Relaxed surfaces of Ti3CO3 (P21/m)

Miller indices refer to the conventional cell with roughly a = 6.1 Å, b = 3.0 Å, c = 8.3 Å, beta = 92.3°. A slab's termination, or an adsorbate's site, needn't be the most stable one. Unless it was free, the lattice is the bulk crystal's, which may come from another functional.

A (001) slab (4 C, 12 O and 12 Ti atoms), relaxed in r2SCAN:
28
Lattice="2.9916 0 0 0 6.0205 0 0 0 29.3138" pbc="T T F"
O 0.748 0.793 7.402
O 0.748 4.237 7.405
Ti 2.244 5.58 7.47
Ti 0.748 4.007 9.319
C 2.244 5.469 9.445
Ti 0.748 0.941 9.471
O 2.244 2.499 9.539
O 0.748 3.917 11.484
C 0.748 0.945 11.613
Ti 2.244 5.487 11.591
Ti 2.244 2.38 11.674
O 2.244 2.198 13.643
O 2.244 5.549 13.639
Ti 0.748 0.967 13.69
Ti 2.244 5.053 15.624
O 0.748 0.471 15.674
O 0.748 3.823 15.671
Ti 0.748 3.641 17.639
Ti 0.748 0.534 17.722
C 2.244 5.075 17.701
O 2.244 2.104 17.829
O 0.748 3.522 19.775
Ti 2.244 5.08 19.843
C 0.748 0.552 19.869
Ti 2.244 2.013 19.995
Ti 0.748 0.441 21.844
O 2.244 1.783 21.909
O 2.244 5.228 21.912
